Relaxed structures from a DFT study of interstitial H near the interface of Si3N4 on Si(001)

They can include metastable forms and reference structures, such as a clean host or a free molecule. Learned potentials proposed many of the starting structures, and made any amorphous part.

A periodic cell (H19N72Si163, charge -1), relaxed in r2SCAN:
254
Lattice="11.5491 0 0 0 11.5491 0 0.5542 0.4135 28.1478" pbc="T T T"
N 6.866 3.524 0.026
Si 6.574 8.941 0.042
N 11.408 5.014 0.077
N 6.574 10.63 0.125
H 0.116 5.978 0.252
N 4.043 3.922 0.464
N 4.17 0.216 0.574
Si 9.724 0.449 0.8
Si 9.932 4.55 0.972
Si 9.722 8.457 0.983
Si 2.482 3.455 1.139
Si 5.646 3.796 1.212
Si 2.561 11.517 1.238
Si 2.821 7.73 1.322
Si 5.66 11.411 1.411
Si 5.216 7.836 1.544
Si 9.973 2.369 2.213
Si 2.129 5.669 2.336
Si 9.774 6.383 2.373
Si 5.888 5.81 2.504
Si 9.632 10.205 2.484
Si 5.999 1.919 2.574
Si 2.169 9.64 2.575
Si 2.269 1.809 2.699
Si 5.722 9.679 2.93
Si 8.041 2.176 3.72
Si 0.19 6.068 3.697
Si 0.206 2.164 3.782
Si 7.875 6.06 3.769
Si 0.103 9.896 3.764
Si 3.967 5.786 3.883
Si 4.146 1.948 4.044
Si 7.827 9.861 3.955
Si 3.843 9.749 4.217
Si 0.185 4.125 5.107
Si 7.93 4.093 5.114
Si 0.17 7.941 5.139
Si 0.169 0.244 5.183
Si 7.895 0.289 5.219
Si 7.855 7.9 5.24
Si 4.045 3.943 5.295
Si 3.95 7.717 5.316
Si 4.001 0.144 5.48
Si 9.829 4.083 6.514
Si 9.816 0.209 6.586
Si 2.064 4.054 6.562
Si 6.017 4.053 6.554
Si 2.023 7.87 6.612
Si 5.931 7.864 6.596
Si 9.812 7.883 6.551
Si 2.013 0.23 6.679
Si 6.006 0.219 6.666
Si 9.813 2.174 7.91
Si 5.964 5.955 7.95
Si 9.811 5.974 7.935
Si 9.812 9.807 7.933
Si 2.038 2.177 7.983
Si 5.973 2.171 7.973
Si 2.055 5.957 7.959
Si 2.067 9.8 7.966
Si 5.965 9.798 7.954
Si 4.007 2.184 9.293
Si 7.907 2.179 9.305
Si 11.686 2.181 9.347
Si 4.011 5.987 9.286
Si 7.878 5.981 9.303
Si 11.711 5.963 9.336
Si 4.018 9.817 9.295
Si 7.883 9.807 9.301
Si 11.717 9.787 9.342
Si 4.013 0.221 10.601
Si 7.884 0.227 10.611
Si 11.713 0.211 10.63
Si 4.001 4.099 10.679
Si 7.876 4.09 10.701
Si 11.716 4.091 10.74
Si 4.017 7.892 10.683
Si 7.861 7.896 10.671
Si 11.726 7.862 10.73
Si 5.941 0.271 11.939
Si 2.1 0.246 11.968
Si 5.921 4.111 12.037
Si 9.761 7.849 12.037
Si 9.796 11.72 11.974
Si 2.114 4.118 12.094
Si 9.788 4.105 12.075
Si 2.121 7.875 12.105
Si 5.942 7.91 12.052
Si 9.819 2.106 13.285
Si 9.776 9.787 13.334
Si 2.072 9.891 13.334
Si 5.961 9.921 13.298
Si 2.148 2.148 13.366
Si 5.862 2.165 13.35
Si 5.925 5.995 13.467
Si 9.761 6.001 13.502
Si 2.147 5.984 13.581
Si 7.857 2.044 14.541
Si 11.745 2.085 14.628
Si 4.027 10.088 14.609
Si 7.861 9.784 14.688
Si 11.686 9.799 14.691
Si 3.996 2.25 14.849
Si 7.812 5.888 14.882
Si 11.691 6.01 14.869
Si 4.112 6.024 15.01
Si 11.709 3.959 16.021
Si 4.119 8.249 15.967
Si 11.634 11.735 15.998
Si 7.873 11.756 15.964
Si 7.887 3.784 16.063
Si 7.762 7.893 16.138
Si 3.959 0.326 16.198
Si 11.822 7.977 16.208
Si 4.051 4.046 16.465
H 9.613 9.795 17.169
Si 9.727 0.712 17.336
Si 9.835 3.196 17.254
Si 9.738 8.301 17.297
Si 1.936 3.852 17.442
Si 2.341 8.548 17.407
Si 6.014 11.72 17.384
Si 5.894 8.544 17.468
Si 1.919 11.587 17.451
Si 6.176 3.266 17.622
H 1.254 2.018 18.189
N 6.069 10.148 18.183
N 2.092 10.069 18.288
N 6.274 1.578 18.445
N 2.747 7.33 18.575
N 1.306 1.099 18.687
N 5.639 7.372 18.735
H 6.379 6.677 18.804
N 9.813 4.01 18.857
H 6.82 10.107 18.886
N 6.665 4.337 18.959
N 1.322 4.665 18.962
H 11.556 7.165 18.973
Si 4.18 6.798 19.418
N 4.031 5.066 19.469
N 11.111 9.876 19.488
Si 9.897 11.135 19.497
Si 1.345 7.221 19.596
Si 9.824 8.677 19.604
Si 8.246 4.054 19.668
Si 11.351 4.216 19.726
Si 1.234 10.069 19.838
N 8.701 10.005 20.098
Si 6.427 1.671 20.206
Si 5.388 4.272 20.201
Si 0.632 1.172 20.254
Si 2.479 4.866 20.296
N 10.532 0.71 20.576
N 7.834 2.606 20.618
N 0.469 2.844 20.608
N 1.623 8.65 20.581
N 5.118 2.676 20.713
H 9.927 1.487 20.825
N 1.77 6.285 20.917
H 3.998 10.197 20.915
N 9.321 7.725 20.992
N 1.531 11.387 20.983
N 8.41 5.032 21.09
H 6.13 8.622 21.062
N 4.179 7.142 21.201
N 10.974 5.029 21.255
N 6.009 0.524 21.495
H 6.529 5.771 21.608
Si 2.599 7.693 21.568
Si 8.356 9.167 21.597
N 5.807 5.065 21.684
Si 9.625 6.117 21.679
N 3.119 4.313 21.826
N 6.631 9.165 21.765
N 4.013 10.347 21.925
Si 11.263 3.462 22.016
Si 8.298 3.579 21.996
Si 4.897 1.751 22.152
Si 4.304 5.665 22.215
Si 5.725 10.537 22.296
Si 2.67 11.401 22.301
N 3.187 1.515 22.381
N 9.79 2.783 22.392
H 11.621 8.721 22.468
Si 2.524 3.052 22.839
H 11.053 11.505 22.809
N 11.336 7.958 23.071
N 0.831 2.993 23.194
N 2.444 8.062 23.156
N 8.982 9.511 23.23
N 9.315 6.388 23.42
N 7.991 3.787 23.716
N 5.456 2.002 23.814
Si 9.839 8.061 23.832
N 10.92 11.482 23.823
N 8.241 0.919 23.854
Si 9.111 2.397 23.904
N 4.234 5.909 23.92
N 2.149 10.802 23.896
Si 1.127 7.407 23.951
N 6.076 10.794 24.009
N 1.375 5.76 24.085
Si 9.251 11.053 24.173
H 4.474 7.898 24.253
Si 6.606 0.856 24.441
N 3.085 3.489 24.383
Si 2.698 9.206 24.376
H 0.606 5.242 24.496
Si 8.407 5.305 24.476
Si 2.838 5.168 24.738
N 4.334 8.78 24.737
Si 11.992 2.714 24.825
Si 0.817 11.504 24.8
N 7.058 6.28 24.886
Si 5.512 5.61 25.018
N 10.286 2.485 25.071
Si 4.481 2.765 25.065
Si 5.586 9.747 25.297
N 1.423 8.387 25.368
N 1.296 1.462 25.541
N 10.112 8.37 25.564
N 5.252 4.108 25.791
N 11.959 4.059 25.887
N 8.824 10.816 25.854
N 9.128 4.863 26.012
N 6.594 0.992 26.186
Si 10.321 3.701 26.245
N 11.894 10.684 26.17
N 3.937 1.705 26.314
N 7.001 8.82 26.287
Si 11.677 9.005 26.285
Si 6.782 7.055 26.443
Si 8.837 9.206 26.357
N 2.826 5.314 26.48
N 4.777 10.559 26.533
N 5.211 6.489 26.572
Si 2.316 1.698 26.937
Si 5.054 0.617 27
H 4.069 10.016 27.009
Si 8.021 11.923 27.027
Si 1.425 4.556 27.145
Si 4.452 5.037 27.066
H 10.287 3.248 27.633
Si 8.596 5.069 27.677
N 7.807 6.57 27.689
Si 12.011 11.055 27.842
N 9.054 1.318 27.892
N 2.065 3.166 27.932
H 2.997 8.33 28.039
N 2.05 11.868 27.998
H 7.753 2.968 28.117
H 8.401 7.3 28.071
N 8.855 8.989 28.069
N 11.618 9.223 28.053

A periodic cell (H19N72Si163, charge -1), relaxed in r2SCAN:
254
Lattice="11.5491 0 0 0 11.5491 0 0.5542 0.4135 28.1478" pbc="T T T"
N 6.865 3.529 0.032
Si 6.567 8.946 0.044
N 11.406 5.023 0.092
N 6.564 10.634 0.125
H 0.117 5.985 0.278
N 4.041 3.931 0.466
N 4.162 0.218 0.575
Si 9.718 0.456 0.798
Si 9.928 4.556 0.984
Si 9.723 8.465 0.974
Si 2.483 3.458 1.147
Si 5.643 3.797 1.217
Si 2.554 11.516 1.24
Si 2.819 7.725 1.329
Si 5.652 11.412 1.414
Si 5.214 7.833 1.548
Si 9.97 2.368 2.22
Si 2.129 5.664 2.346
Si 9.774 6.389 2.379
Si 5.887 5.808 2.511
Si 9.635 10.205 2.484
Si 5.995 1.916 2.579
Si 2.168 9.637 2.58
Si 2.27 1.804 2.706
Si 5.72 9.677 2.932
Si 8.037 2.165 3.725
Si 0.189 6.059 3.704
Si 0.204 2.15 3.789
Si 7.875 6.052 3.774
Si 0.102 9.886 3.77
Si 3.969 5.774 3.892
Si 7.828 9.851 3.955
Si 4.148 1.932 4.057
Si 3.844 9.736 4.224
Si 0.186 4.111 5.112
Si 7.93 4.081 5.119
Si 0.17 7.929 5.145
Si 0.168 0.229 5.195
Si 7.893 0.275 5.226
Si 7.854 7.889 5.244
Si 4.049 3.929 5.304
Si 3.952 7.703 5.324
Si 4.006 0.126 5.496
Si 9.83 4.063 6.517
Si 9.81 0.19 6.597
Si 2.065 4.035 6.567
Si 6.021 4.035 6.564
Si 5.933 7.843 6.605
Si 2.023 7.851 6.619
Si 9.811 7.864 6.555
Si 2.014 0.208 6.691
Si 6.014 0.192 6.687
Si 9.813 2.158 7.92
Si 9.815 5.952 7.935
Si 9.806 9.781 7.943
Si 2.04 2.158 7.991
Si 5.977 2.152 7.986
Si 2.056 5.935 7.964
Si 5.968 5.935 7.964
Si 2.068 9.775 7.978
Si 5.973 9.764 7.977
Si 4.008 2.163 9.302
Si 7.91 2.159 9.322
Si 11.71 5.937 9.338
Si 4.01 5.962 9.293
Si 7.891 5.952 9.312
Si 4.02 9.784 9.309
Si 7.891 9.751 9.334
Si 11.71 9.757 9.346
Si 11.687 2.16 9.354
Si 4.016 0.194 10.603
Si 7.891 0.191 10.607
Si 11.715 0.182 10.628
Si 3.999 4.076 10.691
Si 7.876 4.074 10.723
Si 7.878 7.832 10.724
Si 11.724 7.831 10.734
Si 4.016 7.857 10.7
Si 11.72 4.069 10.75
Si 5.952 0.233 11.93
Si 2.1 0.212 11.965
Si 9.799 11.677 11.972
Si 2.112 4.106 12.111
Si 5.913 4.112 12.058
Si 9.797 4.076 12.094
Si 2.106 7.838 12.108
Si 5.936 7.838 12.082
Si 9.797 7.785 12.098
Si 5.88 2.142 13.318
Si 9.806 2.064 13.276
Si 2.086 9.856 13.329
Si 5.97 9.87 13.272
Si 2.144 2.116 13.354
Si 9.797 9.755 13.35
Si 9.803 5.923 13.593
Si 2.183 5.967 13.604
Si 5.842 5.953 13.56
Si 7.852 2.021 14.54
Si 11.728 2.026 14.605
Si 4.053 10.032 14.584
Si 7.862 9.736 14.669
Si 11.712 9.773 14.706
Si 4.022 2.149 14.781
Si 7.795 5.851 14.897
Si 11.779 5.929 14.967
Si 4.03 5.89 15.155
Si 4.115 8.2 15.921
Si 7.853 11.711 15.925
Si 11.632 11.714 16.017
Si 7.873 3.754 16.076
Si 11.715 3.803 16.099
Si 7.765 7.861 16.138
Si 4.009 0.277 16.15
Si 11.845 7.971 16.242
Si 3.986 3.386 16.82
H 9.611 9.778 17.147
Si 9.683 0.68 17.286
Si 9.798 3.157 17.279
Si 9.738 8.286 17.299
Si 5.885 8.512 17.442
Si 2.377 8.667 17.385
Si 6.043 11.678 17.399
Si 1.972 11.768 17.399
H 3.96 1.958 17.509
Si 6.226 3.178 17.671
Si 1.762 3.279 17.76
N 6.077 10.103 18.183
N 2.104 10.228 18.265
N 6.385 1.502 18.482
N 1.536 1.602 18.492
N 2.776 7.424 18.553
H 6.369 6.626 18.749
N 5.659 7.354 18.727
N 9.809 3.99 18.884
H 11.587 7.172 18.911
H 6.822 10.052 18.887
N 6.675 4.319 18.966
N 1.326 4.511 18.967
Si 4.186 6.814 19.396
Si 9.913 11.143 19.407
N 4.027 5.081 19.453
Si 1.362 7.323 19.542
N 11.123 9.88 19.452
Si 9.82 8.696 19.608
Si 8.242 4.055 19.692
Si 11.329 4.233 19.774
Si 1.241 10.134 19.792
Si 0.74 1.338 20.064
N 8.735 10.052 20.117
Si 6.452 1.659 20.227
Si 5.382 4.278 20.188
N 10.632 0.832 20.291
Si 2.476 4.882 20.268
H 10.012 1.614 20.472
N 7.841 2.611 20.648
N 1.633 8.722 20.56
N 5.123 2.676 20.693
N 0.483 2.899 20.671
N 1.756 6.324 20.824
N 1.58 11.518 20.82
H 4.009 10.23 20.875
N 9.307 7.748 20.996
H 6.134 8.646 21.047
N 8.403 5.042 21.108
N 4.17 7.16 21.184
N 10.962 5.058 21.287
N 6.011 0.543 21.52
Si 2.592 7.715 21.529
H 6.527 5.765 21.607
Si 8.354 9.2 21.598
N 5.789 5.075 21.675
Si 9.608 6.141 21.693
N 3.094 4.359 21.819
N 6.627 9.196 21.75
N 3.995 10.383 21.886
Si 8.303 3.585 22.016
Si 11.253 3.477 22.058
Si 4.896 1.778 22.151
Si 4.294 5.69 22.207
Si 2.655 11.46 22.225
Si 5.709 10.555 22.295
N 3.18 1.56 22.367
N 9.789 2.779 22.411
H 11.603 8.737 22.463
Si 2.512 3.091 22.838
H 11.03 11.566 22.802
N 11.318 7.966 23.055
N 2.424 8.068 23.119
N 0.829 3.026 23.227
N 8.972 9.531 23.234
N 9.3 6.409 23.431
N 7.992 3.8 23.732
N 5.448 2.022 23.816
Si 9.827 8.078 23.832
N 2.108 10.828 23.811
N 10.901 11.516 23.814
N 8.229 0.934 23.865
Si 9.108 2.407 23.923
N 4.227 5.935 23.917
Si 1.115 7.42 23.933
N 6.059 10.809 24.008
N 1.365 5.777 24.092
H 4.446 7.913 24.243
Si 9.237 11.071 24.178
Si 2.678 9.237 24.318
Si 6.593 0.869 24.442
N 3.09 3.516 24.378
H 0.601 5.262 24.518
Si 8.4 5.32 24.489
Si 2.833 5.191 24.743
N 4.31 8.81 24.7
Si 11.988 2.731 24.847
Si 0.809 11.529 24.774
N 7.05 6.293 24.894
Si 5.502 5.63 25.019
N 10.281 2.496 25.093
Si 4.476 2.785 25.067
N 1.415 8.421 25.332
Si 5.565 9.759 25.291
N 1.301 1.475 25.538
N 10.107 8.388 25.559
N 5.246 4.129 25.794
N 11.953 4.075 25.906
N 8.82 10.828 25.858
N 9.125 4.882 26.023
N 11.899 10.704 26.148
N 6.583 0.998 26.189
N 3.934 1.722 26.316
Si 10.314 3.716 26.261
N 6.99 8.832 26.287
Si 11.674 9.026 26.265
Si 6.773 7.068 26.449
Si 8.829 9.216 26.357
N 2.82 5.329 26.486
N 4.757 10.568 26.528
N 5.198 6.51 26.573
Si 2.315 1.709 26.941
Si 5.044 0.625 27.002
H 4.042 10.029 26.998
Si 8.01 11.931 27.03
Si 4.447 5.054 27.071
Si 1.423 4.569 27.16
H 10.275 3.258 27.648
Si 8.59 5.08 27.688
N 7.795 6.578 27.696
Si 12.005 11.07 27.826
N 9.04 1.325 27.899
N 2.064 3.175 27.939
H 2.991 8.324 28.046
N 11.611 9.241 28.033
N 2.045 11.876 27.997
H 7.756 2.974 28.124
H 8.387 7.309 28.08
N 8.849 8.995 28.068

A periodic cell (H19N72Si163, charge +1), relaxed in r2SCAN:
254
Lattice="11.5491 0 0 0 11.5491 0 0.5542 0.4135 28.1478" pbc="T T T"
N 6.86 3.525 0.028
N 11.399 5.027 0.092
Si 6.567 8.945 0.056
N 6.561 10.633 0.13
H 0.108 5.989 0.277
N 4.038 3.935 0.473
N 4.16 0.219 0.582
Si 9.719 0.453 0.804
Si 9.922 4.553 0.98
Si 9.721 8.462 0.977
Si 2.479 3.459 1.152
Si 5.643 3.795 1.218
Si 2.55 11.516 1.245
Si 2.814 7.723 1.326
Si 5.649 11.411 1.421
Si 5.209 7.828 1.549
Si 9.969 2.367 2.219
Si 2.124 5.663 2.344
Si 9.767 6.386 2.376
Si 5.886 5.805 2.51
Si 9.631 10.202 2.486
Si 5.994 1.915 2.58
Si 2.163 9.633 2.578
Si 2.267 1.803 2.709
Si 5.717 9.672 2.934
Si 8.038 2.162 3.724
Si 0.183 6.054 3.7
Si 0.201 2.148 3.79
Si 7.872 6.05 3.772
Si 0.099 9.882 3.767
Si 3.965 5.77 3.887
Si 7.825 9.847 3.954
Si 4.146 1.93 4.057
Si 3.839 9.732 4.221
Si 0.181 4.109 5.109
Si 7.928 4.078 5.114
Si 0.165 7.926 5.139
Si 0.164 0.223 5.192
Si 7.892 0.27 5.223
Si 7.852 7.886 5.241
Si 4.045 3.927 5.301
Si 3.948 7.698 5.318
Si 4.004 0.121 5.492
Si 9.826 4.06 6.512
Si 9.808 7.86 6.55
Si 9.807 0.18 6.596
Si 2.061 4.033 6.561
Si 6.019 4.032 6.557
Si 2.018 7.848 6.61
Si 5.929 7.839 6.596
Si 2.011 0.203 6.684
Si 6.012 0.187 6.681
Si 9.809 2.151 7.909
Si 9.81 5.95 7.929
Si 9.803 9.771 7.945
Si 5.975 2.148 7.974
Si 2.036 2.154 7.98
Si 2.051 5.934 7.956
Si 5.966 5.933 7.954
Si 2.064 9.769 7.969
Si 5.97 9.757 7.968
Si 4.005 2.156 9.287
Si 7.908 2.152 9.309
Si 11.682 2.151 9.34
Si 11.706 5.935 9.33
Si 4.006 5.961 9.278
Si 7.887 5.951 9.304
Si 7.882 9.743 9.333
Si 4.017 9.778 9.297
Si 11.713 9.751 9.344
Si 4.014 0.188 10.586
Si 7.89 0.187 10.595
Si 11.711 0.18 10.62
Si 3.995 4.073 10.669
Si 7.881 4.069 10.704
Si 11.712 4.061 10.73
Si 7.873 7.822 10.729
Si 11.718 7.824 10.733
Si 4.013 7.851 10.689
Si 2.101 0.207 11.947
Si 5.948 0.225 11.912
Si 5.914 4.091 12.026
Si 9.794 11.676 11.962
Si 2.107 4.082 12.081
Si 9.796 4.074 12.08
Si 2.11 7.837 12.1
Si 5.919 7.836 12.086
Si 9.793 7.795 12.101
Si 2.141 2.107 13.34
Si 5.88 2.134 13.295
Si 9.806 2.064 13.259
Si 2.059 9.855 13.313
Si 5.979 9.875 13.269
Si 9.791 9.767 13.355
Si 5.883 5.918 13.539
Si 2.124 5.938 13.574
Si 9.811 5.924 13.574
Si 7.847 2.031 14.515
Si 4.037 10.001 14.542
Si 11.728 2.026 14.586
Si 7.858 9.747 14.683
Si 11.705 9.78 14.713
Si 4.028 2.2 14.773
Si 7.819 5.868 14.889
Si 11.762 5.935 14.979
Si 4.012 5.951 15.068
Si 7.889 11.744 15.924
Si 7.912 3.767 16.046
Si 4.107 8.214 15.963
Si 11.653 11.731 16.015
Si 3.996 0.266 16.076
Si 11.728 3.798 16.082
Si 7.781 7.864 16.141
Si 11.839 7.981 16.247
Si 3.951 3.861 16.516
H 9.612 9.793 17.14
Si 9.706 0.686 17.303
Si 9.82 3.16 17.282
Si 9.744 8.304 17.312
Si 6.02 11.619 17.289
Si 5.904 8.485 17.441
Si 2.357 8.673 17.399
Si 1.999 11.783 17.4
Si 6.139 3.438 17.545
Si 1.807 3.32 17.73
N 6.075 10.098 18.137
N 2.119 10.246 18.26
N 6.014 1.509 18.491
N 1.664 1.647 18.483
N 2.775 7.423 18.547
H 5.003 1.566 18.674
N 5.652 7.367 18.741
H 6.817 10.077 18.849
N 9.828 4.013 18.862
N 6.659 4.353 18.947
N 1.351 4.532 18.938
H 6.425 6.731 18.908
H 11.589 7.177 18.91
N 4.03 5.086 19.442
Si 4.18 6.825 19.414
N 11.141 9.884 19.448
Si 9.944 11.151 19.416
Si 1.362 7.326 19.546
Si 8.254 4.079 19.65
Si 9.825 8.711 19.618
Si 11.35 4.255 19.762
Si 1.256 10.145 19.797
Si 0.81 1.369 20.054
N 8.756 10.081 20.13
N 10.697 0.873 20.22
Si 5.382 4.31 20.21
Si 6.457 1.681 20.311
Si 2.481 4.886 20.275
H 10.079 1.654 20.407
N 7.872 2.603 20.561
N 1.648 8.728 20.55
N 5.141 2.704 20.725
N 0.527 2.93 20.654
N 1.755 6.325 20.824
N 1.614 11.533 20.807
H 4.022 10.239 20.884
N 9.297 7.754 20.982
H 6.133 8.668 21.043
N 8.408 5.036 21.073
N 4.165 7.166 21.187
N 10.961 5.062 21.273
N 6.015 0.56 21.55
Si 2.587 7.721 21.539
H 6.533 5.802 21.627
Si 8.36 9.213 21.61
N 5.797 5.109 21.678
Si 9.607 6.15 21.687
N 6.633 9.216 21.742
N 3.111 4.366 21.817
N 4.008 10.398 21.893
Si 11.265 3.478 22.045
Si 8.334 3.579 21.981
Si 4.891 1.793 22.196
Si 4.295 5.705 22.228
Si 2.665 11.466 22.242
Si 5.713 10.555 22.326
N 3.181 1.573 22.365
N 9.801 2.75 22.365
H 11.598 8.77 22.51
Si 2.516 3.106 22.848
H 11.035 11.554 22.805
N 11.312 7.959 23.048
N 2.419 8.076 23.122
N 0.832 3.034 23.218
N 8.976 9.532 23.234
N 9.291 6.409 23.415
N 8.008 3.797 23.684
N 5.451 2.03 23.836
Si 9.825 8.075 23.84
N 2.107 10.833 23.811
N 10.901 11.514 23.815
N 8.229 0.934 23.857
Si 9.117 2.399 23.897
N 4.223 5.944 23.926
Si 1.111 7.423 23.939
N 6.063 10.813 24.023
N 1.364 5.78 24.089
Si 9.238 11.072 24.187
H 4.443 7.912 24.256
Si 2.677 9.241 24.33
N 3.091 3.525 24.384
Si 6.6 0.873 24.463
H 0.603 5.269 24.529
Si 8.392 5.316 24.477
N 4.312 8.818 24.697
Si 11.995 2.738 24.844
Si 2.829 5.2 24.757
Si 0.807 11.534 24.782
N 7.046 6.292 24.885
Si 5.499 5.636 25.03
N 10.287 2.507 25.063
Si 4.471 2.793 25.09
N 1.41 8.427 25.331
Si 5.567 9.757 25.308
N 1.303 1.48 25.535
N 10.103 8.389 25.559
N 5.243 4.136 25.803
N 11.951 4.08 25.902
N 8.815 10.83 25.86
N 9.111 4.869 26.005
N 6.585 1.004 26.2
Si 10.31 3.715 26.248
N 11.897 10.707 26.153
N 3.93 1.724 26.324
N 6.988 8.833 26.285
Si 11.67 9.03 26.272
Si 6.776 7.07 26.448
Si 8.824 9.218 26.362
N 2.816 5.338 26.493
N 4.751 10.573 26.532
N 5.198 6.518 26.574
Si 2.31 1.711 26.949
Si 5.042 0.627 27.013
H 4.044 10.032 27.013
Si 8.011 11.932 27.042
Si 4.444 5.064 27.082
Si 1.417 4.572 27.165
H 10.263 3.243 27.628
Si 8.586 5.073 27.68
N 7.801 6.576 27.687
Si 12.004 11.07 27.833
N 9.046 1.325 27.901
N 2.059 3.178 27.94
H 2.99 8.322 28.042
N 11.609 9.24 28.035
N 2.043 11.877 28
H 7.752 2.97 28.123
H 8.392 7.304 28.08
N 8.847 8.995 28.069
